Relaxed point defects in Cd4Te6Cl6O13 (P-1)

Each is one defect in a periodic cell, named by the atoms that it adds and removes. Nearby atoms may have rearranged, and its site needn't be the most stable one. Unless it was free, the lattice is the bulk crystal's, which may come from another functional.

One interstitial Zn atom (Cd16Cl24O52Te24Zn, charge +1, atomic moments summing to 0.6 μB), loosely relaxed in r2SCAN+rVV10:
117
Lattice="-7.8718 -9.8497 -0.0173 -7.9127 9.8877 0.0125 -3.7975 -3.5184 -12.9636" pbc="T T T"
Cd -6.85 -1.902 -12.566
O -15.124 0.424 -12.609
Cd -10.741 -11.773 -12.509
O -10.346 -8.852 -12.543
Cd -14.741 -1.887 -12.502
Cd -10.784 -1.943 -12.531
O -7.029 0.509 -12.543
O -10.582 1.136 -12.481
O -18.579 -4.155 -12.176
O -10.675 -4.242 -12.226
O -6.822 -4.293 -12.123
O -14.753 -4.21 -12.079
Te -8.543 -8.222 -11.614
Te -12.955 -8.076 -11.645
O -12.087 -6.342 -11.595
Te -12.741 1.763 -11.601
Te -8.483 1.838 -11.565
O -12.098 3.557 -11.541
O -14.594 -7.062 -11.368
O -8.836 -1.353 -11.416
O -4.888 -1.322 -11.378
O -9.191 -6.254 -11.331
O -16.733 -1.308 -11.278
O -12.86 -1.241 -11.311
O -9.194 3.705 -11.29
O -14.544 2.485 -10.924
Te -10.631 -5.179 -10.619
Te -10.65 4.803 -10.537
Te -6.84 -4.481 -10.273
Te -14.714 -4.495 -10.238
O -12.789 -3.892 -10.12
O -8.871 -3.913 -10.084
O -4.912 -3.903 -10.096
O -10.83 -2.383 -10.144
O -10.815 -12.32 -10.037
O -16.775 -3.905 -10.007
O -6.899 -2.546 -9.98
O -14.796 -2.555 -9.882
Te -8.97 -1.963 -9.668
Te -16.876 -1.98 -9.555
Te -12.668 -1.996 -9.621
Te -4.805 -1.978 -9.64
Cl -10.807 -9.291 -9.385
Cl -10.711 0.59 -9.319
Cl -6.859 0.359 -9.246
Zn -6.751 -7.467 -8.944
Cl -14.727 0.208 -8.551
Cl -12.8 -6.655 -8.059
Cl -8.741 -6.721 -8.128
Cl -12.705 3.216 -8.131
Cl -8.769 3.204 -7.963
Cd -10.958 -8.405 -7.052
Cl -10.71 -3.669 -7.081
Cl -6.821 -3.702 -7.048
Cd -10.587 1.454 -6.965
Cd -6.85 1.569 -6.992
Cl -10.822 6.197 -7.017
Cl -14.72 -3.511 -6.925
Cl -9.329 -10.161 -6.202
Cl -12.259 -0.214 -6.082
Cd -4.862 -5.055 -5.988
Cd -12.729 -4.954 -6.05
Cd -8.779 -5.041 -6.033
Cl -8.675 0.042 -5.996
Cl -5.008 0.052 -6.049
Cd -8.82 4.912 -5.978
Cd -14.778 0.459 -5.847
Cl -6.798 -6.823 -5.149
Cl -10.735 -6.696 -5.144
Cl -10.848 3.184 -5.061
Cl -6.807 3.263 -4.973
Cl -12.671 -3.792 -3.811
Cl -4.899 -3.775 -3.829
Cl -8.815 -4.056 -3.737
Cl -8.908 5.891 -3.675
Te -6.913 -1.456 -3.377
Te -2.748 -1.47 -3.427
Te -14.791 -1.427 -3.381
Te -10.654 -1.44 -3.352
O -4.817 -0.866 -3.085
O -12.715 -0.828 -3.01
O -2.85 0.484 -2.999
O -8.795 8.957 -3.027
O -8.774 -1.04 -2.906
O -10.72 0.495 -2.895
O -6.818 0.459 -2.885
Te -4.901 1.073 -2.759
O -14.705 0.51 -2.697
Te -12.788 1.117 -2.669
Te -8.958 -8.269 -2.461
Te -8.98 1.691 -2.405
O -12.942 3.747 -1.766
O -10.408 -7.113 -1.73
O -6.771 -2.166 -1.66
O -2.846 -2.054 -1.668
O -10.417 2.765 -1.669
O -14.73 -2.059 -1.585
O -10.772 -2.063 -1.604
O -5.014 3.655 -1.602
Te -6.729 -5.266 -1.484
Te -11.084 -5.24 -1.456
O -7.526 -6.992 -1.427
O -7.528 2.923 -1.412
Te -6.666 4.648 -1.423
Te -11.141 4.69 -1.438
O -4.867 0.791 -0.911
O -1.078 0.734 -0.794
O -8.892 0.786 -0.777
O -12.755 0.878 -0.821
O -9.099 -4.462 -0.574
O -12.544 -3.912 -0.464
Cd -4.842 -1.551 -0.494
Cd -12.769 -1.512 -0.465
Cd -8.796 -1.534 -0.525
O -9.309 5.489 -0.464
Cd -8.839 8.329 -0.504
O -4.442 -3.868 -0.368

One interstitial S atom (Cd16Cl24O52STe24, charge -2), loosely relaxed in r2SCAN+rVV10:
117
Lattice="-7.8718 -9.8497 -0.0173 -7.9127 9.8877 0.0125 -3.7975 -3.5184 -12.9636" pbc="T T T"
O -7.123 0.397 -12.553
O -10.354 -8.833 -12.514
Cd -6.836 -1.982 -12.501
Cd -14.738 -1.939 -12.494
Cd -10.741 -1.946 -12.454
O -14.998 0.407 -12.516
Cd -10.796 -11.849 -12.41
O -10.388 0.914 -12.441
O -18.522 -4.234 -12.236
O -10.687 -4.216 -12.215
O -14.72 -4.29 -12.075
O -6.822 -4.291 -12.113
O -12.04 3.502 -11.689
Te -12.893 -8.098 -11.626
Te -8.529 -8.139 -11.608
O -12.089 -6.378 -11.606
O -9.202 -6.217 -11.475
Te -8.475 1.722 -11.54
Te -12.921 1.787 -11.527
O -14.569 -7.185 -11.277
O -6.667 -7.182 -11.303
O -8.775 -1.517 -11.286
O -4.955 -1.464 -11.266
O -16.753 -1.427 -11.32
O -12.767 -1.385 -11.326
O -9.19 3.608 -11.313
Te -10.584 -5.133 -10.592
Te -10.67 4.701 -10.59
Te -6.806 -4.704 -10.275
Te -14.719 -4.568 -10.226
O -10.809 -12.471 -10.051
O -4.881 -4.087 -10.106
O -12.8 -3.978 -10.056
O -8.865 -4.073 -10.021
O -16.741 -3.985 -10.01
O -10.803 -2.588 -10.029
O -14.783 -2.618 -9.91
O -6.88 -2.793 -9.79
Te -16.861 -2.054 -9.575
Te -12.657 -2.071 -9.6
Te -4.809 -2.165 -9.546
Te -8.928 -2.116 -9.532
Cl -10.967 -9.668 -9.214
Cl -10.56 0.206 -9.22
Cl -14.765 0.261 -9.159
Cl -6.841 0.192 -9.138
Cl -12.324 2.848 -8.693
Cl -9.321 -6.933 -8.503
Cl -12.885 -6.703 -8.036
Cl -8.751 3.172 -7.986
S -6.793 -5.667 -7.271
Cd -14.809 1.78 -7.102
Cd -10.797 -8.316 -7.001
Cl -10.793 -3.5 -6.964
Cd -10.833 1.576 -7.041
Cl -14.732 -3.61 -6.935
Cd -6.882 1.472 -6.947
Cl -10.766 6.408 -6.919
Cl -6.896 -2.497 -6.551
Cd -8.622 -4.565 -6.066
Cl -8.732 -9.547 -5.962
Cd -12.718 -5.04 -6.013
Cd -4.996 -4.609 -6.024
Cl -12.896 0.374 -5.996
Cd -8.864 4.837 -5.982
Cl -4.841 0.233 -5.901
Cl -8.931 0.283 -5.886
Cl -10.72 -6.526 -5.073
Cl -10.955 3.364 -5.116
Cl -6.832 3.215 -4.934
Cl -6.825 -6.494 -4.067
Cl -12.75 -3.754 -3.814
Cl -8.917 -3.861 -3.663
Cl -4.789 -3.731 -3.691
Cl -8.823 5.875 -3.682
Te -10.615 -1.453 -3.402
Te -2.725 -1.46 -3.406
Te -14.758 -1.425 -3.388
Te -6.883 -1.449 -3.342
O -12.679 -0.84 -3.108
O -4.78 -0.872 -3.038
O -10.703 0.493 -2.977
O -2.807 0.472 -2.983
O -8.762 8.851 -2.952
O -8.754 -0.957 -2.939
O -6.773 0.476 -2.883
O -14.678 0.467 -2.818
Te -12.755 1.107 -2.731
Te -4.842 1.081 -2.741
Te -8.892 -8.212 -2.389
Te -8.961 1.603 -2.408
O -10.381 -7.142 -1.683
O -14.648 -2.149 -1.679
O -2.83 -2.091 -1.663
O -5.015 3.633 -1.698
O -6.785 -2.128 -1.613
O -10.754 -2.045 -1.647
O -10.389 2.691 -1.646
O -12.869 3.597 -1.615
Te -6.638 -5.379 -1.502
Te -11.098 -5.257 -1.432
O -7.504 2.826 -1.381
Te -11.068 4.603 -1.371
Te -6.684 4.553 -1.362
O -7.573 -7.043 -1.215
O -12.707 0.771 -0.893
O -4.842 0.796 -0.894
O -8.91 0.714 -0.779
O -1.053 0.684 -0.769
O -9.208 -4.478 -0.545
O -4.492 -3.963 -0.456
Cd -12.727 -1.563 -0.464
Cd -8.797 -1.566 -0.497
Cd -4.814 -1.568 -0.496
O -9.179 5.312 -0.479
Cd -8.809 8.303 -0.535
O -12.466 -3.947 -0.426

One interstitial S atom (Cd16Cl24O52STe24), loosely relaxed in r2SCAN+rVV10:
117
Lattice="-7.8718 -9.8497 -0.0173 -7.9127 9.8877 0.0125 -3.7975 -3.5184 -12.9636" pbc="T T T"
O -15.003 0.436 -12.555
Cd -10.747 -11.804 -12.496
O -10.384 -8.925 -12.477
Cd -10.776 -1.952 -12.491
Cd -14.737 -1.935 -12.522
Cd -6.832 -1.944 -12.53
O -7.058 0.449 -12.541
O -10.42 0.987 -12.465
O -18.557 -4.215 -12.204
O -10.681 -4.244 -12.191
O -14.7 -4.285 -12.099
O -6.819 -4.282 -12.12
Te -12.92 -8.09 -11.606
Te -8.457 -8.143 -11.572
O -12.068 -6.361 -11.564
Te -12.913 1.786 -11.589
Te -8.485 1.754 -11.555
O -12.09 3.519 -11.575
O -8.82 -1.415 -11.383
O -12.805 -1.349 -11.355
O -6.68 -7.174 -11.326
O -14.576 -7.125 -11.312
O -9.172 -6.236 -11.34
O -16.724 -1.412 -11.344
O -4.886 -1.379 -11.347
O -9.198 3.639 -11.325
Te -10.617 -5.162 -10.579
Te -10.639 4.737 -10.561
Te -14.69 -4.565 -10.251
Te -6.819 -4.587 -10.268
O -12.768 -3.952 -10.091
O -4.886 -3.989 -10.12
O -10.817 -2.457 -10.075
O -10.79 -12.4 -10.049
O -16.745 -3.972 -10.039
O -8.866 -3.97 -10.049
O -14.774 -2.621 -9.933
O -6.881 -2.634 -9.942
Te -4.785 -2.075 -9.626
Te -16.836 -2.03 -9.598
Te -12.681 -2.028 -9.627
Te -8.949 -2.022 -9.635
Cl -10.778 -9.443 -9.315
Cl -10.736 0.511 -9.307
Cl -14.721 0.268 -9.189
Cl -6.826 0.3 -9.192
Cl -8.78 -6.86 -8.024
Cl -12.725 -6.693 -8.048
Cl -12.789 3.108 -8.02
Cl -8.776 3.197 -7.979
S -6.786 -4.146 -7.202
Cd -10.713 -8.414 -7.009
Cl -14.675 -3.561 -6.975
Cl -10.696 -3.633 -7.001
Cd -10.781 1.532 -7.011
Cd -6.801 1.576 -6.996
Cd -14.713 1.442 -6.935
Cl -10.73 6.288 -6.947
Cl -7.179 -2.21 -6.701
Cl -8.786 -9.867 -6.02
Cd -8.829 -5.164 -5.967
Cd -4.73 -5.08 -5.951
Cd -12.701 -4.982 -6.049
Cl -12.691 0.062 -6.045
Cl -4.834 0.176 -5.978
Cd -8.762 4.887 -5.996
Cl -8.799 0.3 -5.893
Cl -10.784 -6.69 -5.011
Cl -10.783 3.212 -4.991
Cl -6.765 3.253 -4.964
Cl -6.762 -6.804 -4.922
Cl -12.702 -3.779 -3.813
Cl -4.867 -3.781 -3.793
Cl -8.759 -4.011 -3.72
Cl -8.816 5.866 -3.679
Te -14.777 -1.463 -3.369
Te -10.618 -1.471 -3.391
Te -2.724 -1.484 -3.387
Te -6.882 -1.471 -3.338
O -12.672 -0.875 -3.072
O -4.782 -0.884 -3.057
O -10.696 0.471 -2.956
O -2.801 0.456 -2.956
O -8.749 -1.029 -2.926
O -14.675 0.454 -2.89
O -6.785 0.454 -2.879
O -8.766 8.833 -2.913
Te -12.751 1.068 -2.745
Te -4.856 1.059 -2.738
Te -8.913 -8.219 -2.429
Te -8.94 1.639 -2.414
O -10.358 -7.136 -1.674
O -10.386 2.721 -1.656
O -12.881 3.647 -1.702
O -4.978 3.636 -1.664
O -14.654 -2.146 -1.643
O -10.743 -2.092 -1.646
O -6.766 -2.147 -1.609
O -2.849 -2.111 -1.644
O -7.474 -7.018 -1.431
Te -6.627 -5.287 -1.4
Te -11.071 -5.237 -1.433
O -7.487 2.849 -1.414
Te -11.101 4.615 -1.42
Te -6.65 4.58 -1.391
O -12.739 0.788 -0.898
O -4.847 0.776 -0.894
O -8.887 0.73 -0.795
O -0.991 0.719 -0.795
O -9.142 -4.451 -0.531
Cd -12.72 -1.558 -0.472
Cd -8.801 -1.572 -0.499
Cd -4.819 -1.575 -0.464
O -9.172 5.375 -0.515
Cd -8.818 8.313 -0.495
O -4.589 -3.97 -0.446
O -12.467 -3.938 -0.447

One interstitial S atom (Cd16Cl24O52STe24, charge +2), loosely relaxed in r2SCAN+rVV10:
117
Lattice="-7.8718 -9.8497 -0.0173 -7.9127 9.8877 0.0125 -3.7975 -3.5184 -12.9636" pbc="T T T"
Cd -10.731 -11.727 -12.551
Cd -10.741 -2.024 -12.499
Cd -14.735 -1.917 -12.489
Cd -6.807 -1.939 -12.509
O -14.987 0.438 -12.512
O -6.823 0.554 -12.503
O -10.545 1.149 -12.406
O -10.567 -8.932 -12.256
O -18.568 -4.144 -12.184
O -10.751 -4.358 -12.145
O -14.654 -4.265 -12.061
O -6.82 -4.302 -12.1
Te -12.763 1.807 -11.549
Te -8.609 1.872 -11.506
O -12.069 3.577 -11.543
Te -8.273 -8.111 -11.431
O -8.777 -1.362 -11.395
O -12.777 -1.325 -11.359
Te -13.102 -8.136 -11.304
O -14.652 -7.042 -11.279
O -16.739 -1.375 -11.329
O -4.833 -1.345 -11.323
O -9.243 3.679 -11.309
O -6.59 -7.161 -11.244
O -12.158 -6.415 -11.236
O -9.146 -6.244 -11.229
Te -10.633 -5.206 -10.482
Te -10.684 4.89 -10.5
Te -6.839 -4.555 -10.245
Te -14.645 -4.517 -10.2
O -4.876 -3.975 -10.101
O -8.843 -3.918 -10.062
O -10.774 -2.401 -10.11
O -10.77 -12.452 -9.993
O -16.709 -3.942 -10.043
O -12.727 -3.907 -10.044
O -6.845 -2.601 -9.955
O -14.748 -2.577 -9.912
Te -4.76 -2.052 -9.601
Te -16.815 -2.006 -9.583
Te -12.627 -1.978 -9.625
Te -8.914 -1.978 -9.639
Cl -10.778 -9.452 -9.256
Cl -10.696 0.545 -9.294
Cl -14.699 0.274 -9.241
Cl -6.833 0.335 -9.179
Cl -12.766 3.103 -8.082
Cl -8.779 -6.798 -8.01
Cl -12.769 -6.724 -7.972
Cl -8.761 3.17 -7.943
Cd -10.76 -8.413 -6.952
Cl -6.835 -3.657 -6.974
Cl -10.778 -3.564 -6.991
Cd -14.722 1.369 -6.993
Cd -10.76 1.498 -6.953
Cl -14.7 -3.562 -6.928
Cd -6.852 1.524 -6.889
Cl -10.729 6.312 -6.934
Cd -4.784 -5.043 -6.185
Cd -8.857 -5.023 -6.11
Cl -8.805 -9.855 -6.005
Cd -12.741 -4.987 -6.002
Cl -12.708 0.047 -6.017
Cl -8.813 0.07 -5.997
Cl -4.885 0.081 -5.993
Cd -8.786 4.865 -5.966
Cl -6.782 -6.763 -5.144
Cl -10.774 -6.661 -5.025
Cl -10.836 3.222 -5.006
Cl -6.814 3.233 -4.899
Cl -4.814 -3.805 -3.883
Cl -8.884 -4.034 -3.719
Cl -12.704 -3.855 -3.709
Cl -8.865 5.849 -3.63
Te -2.77 -1.536 -3.366
Te -6.935 -1.421 -3.405
Te -14.825 -1.484 -3.321
Te -10.639 -1.479 -3.341
O -4.833 -0.902 -3.069
O -12.704 -0.907 -3.008
O -8.782 -1.015 -2.919
O -14.715 0.437 -2.883
O -2.858 0.401 -2.907
O -10.734 0.472 -2.911
O -6.823 0.483 -2.934
O -8.818 8.838 -2.881
Te -12.77 1.034 -2.736
Te -4.893 1.035 -2.722
Te -9.004 -8.292 -2.472
Te -6.611 -5.544 -2.449
Te -8.979 1.696 -2.391
O -10.484 -7.195 -1.715
O -6.805 -2.129 -1.688
O -12.888 3.659 -1.716
O -7.526 -6.996 -1.58
O -2.908 -2.156 -1.621
O -14.706 -2.149 -1.585
O -10.739 -2.091 -1.582
O -10.41 2.759 -1.624
O -5.038 3.629 -1.49
Te -11.194 -5.312 -1.424
O -7.533 2.908 -1.36
Te -11.114 4.666 -1.352
Te -6.763 4.654 -1.35
O -4.926 0.739 -0.872
O -12.772 0.817 -0.878
O -8.881 0.771 -0.785
O -1.018 0.756 -0.78
O -9.129 5.388 -0.48
O -12.507 -3.948 -0.417
Cd -4.884 -1.598 -0.432
Cd -12.744 -1.517 -0.432
Cd -8.851 -1.484 -0.411
Cd -8.87 8.344 -0.449
O -8.751 -4.412 -0.344
S -7.104 -4.295 -0.264
O -4.572 -3.975 -0.321

One interstitial S atom (Cd16Cl24O52STe24, charge +4), loosely relaxed in r2SCAN+rVV10:
117
Lattice="-7.8718 -9.8497 -0.0173 -7.9127 9.8877 0.0125 -3.7975 -3.5184 -12.9636" pbc="T T T"
O -15.043 0.49 -12.59
Cd -10.807 -1.929 -12.452
O -7.201 0.442 -12.513
Cd -10.733 -11.856 -12.409
Cd -6.834 -1.91 -12.423
Cd -14.755 -1.834 -12.442
O -10.53 1.055 -12.354
O -10.527 -8.872 -12.35
O -10.681 -4.31 -12.284
O -6.715 -4.319 -12.063
O -18.555 -4.21 -12.129
O -14.77 -4.208 -12.026
Te -8.28 -8.03 -11.489
O -12.069 -6.372 -11.485
Te -8.56 1.764 -11.489
O -12.011 3.53 -11.467
Te -12.744 1.786 -11.437
O -14.607 -7.095 -11.314
O -9.092 -6.164 -11.262
O -16.725 -1.351 -11.284
O -8.855 -1.384 -11.345
O -12.799 -1.296 -11.288
O -4.881 -1.342 -11.29
O -9.176 3.676 -11.231
O -14.472 2.705 -11.129
Te -12.958 -7.937 -10.928
Te -10.542 -5.063 -10.558
Te -10.603 4.784 -10.451
Te -6.783 -4.563 -10.203
Te -14.739 -4.502 -10.165
O -12.803 -3.93 -10.121
O -8.842 -3.937 -10.102
O -10.816 -2.541 -10.081
O -10.793 -12.348 -10.009
O -4.871 -3.972 -9.989
O -16.752 -3.906 -9.984
O -6.877 -2.613 -9.933
O -14.783 -2.572 -9.838
Te -12.674 -2.034 -9.581
Te -8.963 -2.006 -9.598
Te -4.779 -2.038 -9.563
Te -16.842 -1.949 -9.532
Cl -10.722 -9.392 -9.315
Cl -14.753 0.259 -9.215
Cl -6.899 0.266 -9.179
Cl -10.689 0.375 -9.204
Cl -12.858 -6.893 -8.47
Cl -12.741 2.94 -8.193
Cl -8.759 -6.816 -7.999
Cl -8.784 3.048 -7.935
Cl -10.821 -3.685 -7.058
Cl -10.699 6.235 -7.073
Cd -10.722 -8.496 -6.99
Cl -14.679 -3.687 -6.974
Cl -6.851 -3.666 -6.961
Cd -14.711 1.389 -6.969
Cd -10.738 1.386 -6.882
Cd -6.912 1.443 -6.906
Cd -4.785 -5.148 -6.464
Cd -8.858 -5.089 -6.127
Cl -8.789 -9.884 -6.03
Cl -12.735 0.046 -5.959
Cl -4.909 0.076 -6.044
Cd -8.808 4.817 -5.99
Cd -12.745 -4.925 -5.904
Cl -8.778 0.002 -5.785
Cl -10.954 -6.726 -5.152
Cl -6.695 -6.696 -5.105
Cl -10.82 3.23 -5.063
Cl -6.769 3.218 -4.986
Cl -4.549 -3.654 -4.285
Cl -9.054 -4.203 -3.747
Cl -12.731 -3.729 -3.661
Cl -8.812 6.086 -3.736
Te -2.609 -1.487 -3.454
Te -6.902 -1.391 -3.507
Te -14.702 -1.317 -3.34
Te -10.556 -1.515 -3.204
O -4.869 -0.892 -3.061
O -12.625 -0.829 -2.957
O -16.623 -0.747 -3.008
O -2.88 0.473 -3.003
O -14.599 0.596 -2.877
Te -6.332 -4.657 -2.801
O -10.578 0.433 -2.837
O -6.882 0.396 -2.769
Te -4.941 1.045 -2.695
Te -12.669 1.125 -2.697
O -8.612 -1.39 -2.593
Te -9.132 -8.343 -2.441
Te -8.998 1.811 -2.341
O -6.419 -2.782 -2.106
O -4.976 -5.707 -1.988
O -10.58 -7.21 -1.701
O -2.774 -2.079 -1.71
O -10.492 2.839 -1.705
O -5.146 3.662 -1.655
O -14.722 -2.003 -1.61
O -10.781 -2.101 -1.461
Te -11.293 -5.329 -1.392
Te -11.007 4.836 -1.359
O -7.599 2.993 -1.33
Te -6.772 4.727 -1.295
O -7.632 -6.813 -1.082
O -4.874 0.733 -0.863
O -1.103 0.727 -0.757
O -12.751 0.928 -0.844
O -8.923 0.875 -0.732
S -7.528 -5.39 -0.615
O -12.63 -3.948 -0.399
Cd -12.784 -1.496 -0.38
Cd -4.726 -1.528 -0.397
O -9.127 5.44 -0.376
Cd -8.82 8.334 -0.383
O -8.894 -4.839 -0.287
O -4.382 -3.788 -0.319
Cd -9.015 -1.356 -0.202

One interstitial S atom (Cd16Cl24O52STe24, charge -1, atomic moments summing to 0.7 μB), relaxed in r2SCAN+rVV10:
117
Lattice="-7.8718 -9.8497 -0.0173 -7.9127 9.8877 0.0125 -3.7975 -3.5184 -12.9636" pbc="T T T"
O -15.003 0.413 -12.559
Cd -10.756 -11.797 -12.484
O -10.381 -8.944 -12.48
Cd -10.756 -1.96 -12.481
Cd -6.835 -1.964 -12.519
Cd -14.729 -1.947 -12.516
O -7.066 0.441 -12.541
O -10.415 0.968 -12.465
O -10.666 -4.25 -12.182
O -18.556 -4.212 -12.204
O -14.701 -4.287 -12.092
O -6.812 -4.29 -12.122
Te -8.456 -8.159 -11.574
Te -12.917 -8.09 -11.599
O -12.066 -6.364 -11.559
Te -12.903 1.777 -11.582
Te -8.483 1.752 -11.556
O -12.085 3.512 -11.584
O -9.179 -6.256 -11.351
O -12.782 -1.369 -11.35
O -8.819 -1.432 -11.365
O -6.677 -7.197 -11.342
O -14.576 -7.123 -11.329
O -16.722 -1.421 -11.342
O -4.883 -1.373 -11.337
O -9.202 3.638 -11.331
Te -10.6 -5.163 -10.567
Te -10.639 4.741 -10.56
Te -14.69 -4.568 -10.243
Te -6.802 -4.609 -10.248
O -12.764 -3.968 -10.088
O -4.874 -3.989 -10.131
O -10.798 -2.501 -10.055
O -10.792 -12.4 -10.046
O -16.745 -3.973 -10.039
O -8.846 -3.994 -10.033
O -6.871 -2.635 -9.99
O -14.768 -2.628 -9.927
Te -4.798 -2.078 -9.613
Te -16.841 -2.031 -9.591
Te -12.656 -2.048 -9.62
Te -8.919 -2.039 -9.608
Cl -10.781 -9.457 -9.309
Cl -10.689 0.437 -9.296
Cl -14.723 0.252 -9.193
Cl -6.824 0.327 -9.217
Cl -8.799 -6.861 -8.072
Cl -12.734 3.025 -8.148
Cl -12.76 -6.726 -8.042
Cl -8.762 3.187 -7.995
S -6.733 -4.231 -7.378
Cd -10.683 -8.353 -7.015
Cl -14.675 -3.58 -6.968
Cl -10.754 -3.599 -7.002
Cd -14.728 1.498 -6.959
Cd -10.867 1.584 -7.038
Cl -10.683 6.329 -6.954
Cd -6.849 1.414 -6.93
Cl -7.302 -1.86 -6.584
Cd -8.726 -4.972 -6.056
Cl -8.775 -9.855 -6.024
Cd -12.698 -5.026 -6.047
Cd -4.795 -4.978 -6.037
Cl -12.748 0.07 -6.031
Cd -8.771 4.849 -6.002
Cl -4.751 0.243 -5.916
Cl -8.975 0.57 -5.706
Cl -10.687 -6.602 -5.036
Cl -6.757 3.229 -4.961
Cl -10.903 3.326 -5.004
Cl -6.779 -6.8 -4.928
Cl -12.71 -3.788 -3.807
Cl -4.86 -3.785 -3.779
Cl -8.756 -4.01 -3.699
Cl -8.802 5.852 -3.68
Te -14.783 -1.472 -3.36
Te -10.612 -1.481 -3.391
Te -2.731 -1.491 -3.386
Te -6.881 -1.517 -3.346
O -12.675 -0.886 -3.064
O -4.774 -0.899 -3.05
O -2.802 0.45 -2.95
O -8.746 -1.036 -2.934
O -14.678 0.445 -2.877
O -6.785 0.43 -2.906
O -10.698 0.457 -2.936
O -8.77 8.826 -2.907
Te -4.867 1.045 -2.746
Te -12.753 1.057 -2.745
Te -8.913 -8.222 -2.433
Te -8.932 1.618 -2.417
O -10.353 -7.138 -1.671
O -10.377 2.709 -1.658
O -12.877 3.631 -1.706
O -4.973 3.629 -1.667
O -14.661 -2.153 -1.633
O -6.77 -2.153 -1.594
O -10.738 -2.098 -1.642
O -2.848 -2.126 -1.644
O -7.471 -7.023 -1.437
Te -6.617 -5.294 -1.404
Te -11.07 -5.246 -1.435
O -7.475 2.831 -1.415
Te -11.095 4.595 -1.422
Te -6.649 4.566 -1.391
O -12.736 0.783 -0.897
O -4.862 0.771 -0.898
O -8.879 0.717 -0.793
O -0.989 0.722 -0.794
O -9.137 -4.461 -0.525
Cd -12.72 -1.561 -0.471
Cd -8.789 -1.583 -0.499
Cd -4.812 -1.581 -0.455
O -9.161 5.345 -0.508
Cd -8.836 8.321 -0.482
O -4.593 -3.991 -0.45
O -12.473 -3.944 -0.45

One interstitial S atom (Cd16Cl24O52STe24, charge +1, atomic moments summing to 0.8 μB), loosely relaxed in r2SCAN+rVV10:
117
Lattice="-7.8718 -9.8497 -0.0173 -7.9127 9.8877 0.0125 -3.7975 -3.5184 -12.9636" pbc="T T T"
Cd -10.739 -11.813 -12.506
O -10.383 -8.924 -12.474
Cd -10.778 -1.953 -12.494
Cd -14.737 -1.933 -12.528
Cd -6.83 -1.934 -12.537
O -7.054 0.447 -12.543
O -14.996 0.453 -12.547
O -10.419 0.989 -12.465
O -18.553 -4.22 -12.209
O -10.676 -4.245 -12.196
O -14.698 -4.289 -12.107
O -6.831 -4.276 -12.097
Te -12.919 -8.094 -11.612
Te -8.461 -8.135 -11.569
O -12.067 -6.361 -11.57
Te -8.483 1.749 -11.559
Te -12.922 1.794 -11.59
O -12.09 3.523 -11.574
O -16.72 -1.412 -11.35
O -8.809 -1.425 -11.379
O -12.804 -1.348 -11.361
O -6.684 -7.151 -11.306
O -14.574 -7.131 -11.31
O -9.172 -6.231 -11.333
O -4.894 -1.388 -11.347
O -9.192 3.635 -11.327
Te -10.632 -5.168 -10.585
Te -10.631 4.73 -10.568
Te -14.689 -4.572 -10.261
Te -6.824 -4.566 -10.26
O -10.786 -12.406 -10.059
O -12.767 -3.953 -10.101
O -4.896 -3.991 -10.097
O -10.818 -2.462 -10.078
O -16.74 -3.974 -10.047
O -8.86 -3.973 -10.016
O -14.772 -2.623 -9.941
O -6.884 -2.638 -9.867
Te -4.761 -2.062 -9.623
Te -16.825 -2.032 -9.605
Te -12.689 -2.03 -9.635
Te -8.966 -2.015 -9.631
Cl -10.775 -9.446 -9.323
Cl -10.742 0.506 -9.316
Cl -14.717 0.276 -9.197
Cl -6.83 0.281 -9.175
Cl -8.796 -6.837 -7.998
Cl -12.714 -6.688 -8.046
Cl -12.773 3.147 -7.995
Cl -8.776 3.199 -7.98
S -6.806 -4.123 -7.091
Cd -10.739 -8.443 -7.013
Cl -10.708 -3.628 -7.004
Cl -14.669 -3.536 -6.986
Cd -14.716 1.438 -6.951
Cd -10.747 1.507 -7.02
Cd -6.79 1.598 -7.002
Cl -10.72 6.281 -6.957
Cl -7.253 -2.24 -6.655
Cl -8.782 -9.834 -6.008
Cd -12.73 -4.974 -6.049
Cl -12.689 0.097 -6.042
Cl -4.856 0.141 -5.991
Cd -8.723 4.898 -6
Cd -8.976 -5.226 -5.935
Cd -4.581 -5.156 -5.928
Cl -8.769 0.261 -5.908
Cl -10.86 -6.735 -4.992
Cl -6.743 -6.703 -4.999
Cl -10.7 3.159 -4.971
Cl -6.766 3.254 -4.961
Cl -4.893 -3.786 -3.857
Cl -12.698 -3.777 -3.814
Cl -8.759 -4.019 -3.749
Cl -8.825 5.872 -3.684
Te -14.772 -1.456 -3.382
Te -10.626 -1.465 -3.397
Te -2.716 -1.489 -3.385
Te -6.882 -1.452 -3.338
O -12.673 -0.869 -3.08
O -4.79 -0.888 -3.061
O -10.696 0.475 -2.954
O -2.805 0.451 -2.956
O -8.749 -1.032 -2.936
O -14.674 0.466 -2.913
O -6.787 0.461 -2.876
O -8.764 8.837 -2.918
Te -12.748 1.074 -2.747
Te -4.849 1.058 -2.735
Te -8.914 -8.224 -2.427
Te -8.939 1.65 -2.41
O -10.359 -7.142 -1.676
O -14.647 -2.14 -1.657
O -10.744 -2.094 -1.655
O -4.976 3.632 -1.663
O -12.88 3.657 -1.702
O -6.768 -2.156 -1.623
O -2.849 -2.106 -1.639
O -10.383 2.731 -1.646
O -7.472 -7.021 -1.435
Te -6.631 -5.287 -1.397
Te -11.071 -5.238 -1.437
O -7.487 2.851 -1.411
Te -11.099 4.626 -1.415
Te -6.646 4.581 -1.392
O -12.744 0.791 -0.902
O -4.84 0.768 -0.891
O -8.887 0.73 -0.798
O -0.993 0.711 -0.794
O -9.139 -4.452 -0.536
Cd -12.719 -1.558 -0.479
Cd -8.811 -1.569 -0.503
Cd -4.828 -1.579 -0.464
O -9.182 5.395 -0.516
Cd -8.796 8.299 -0.509
O -4.588 -3.96 -0.442
O -12.462 -3.941 -0.45
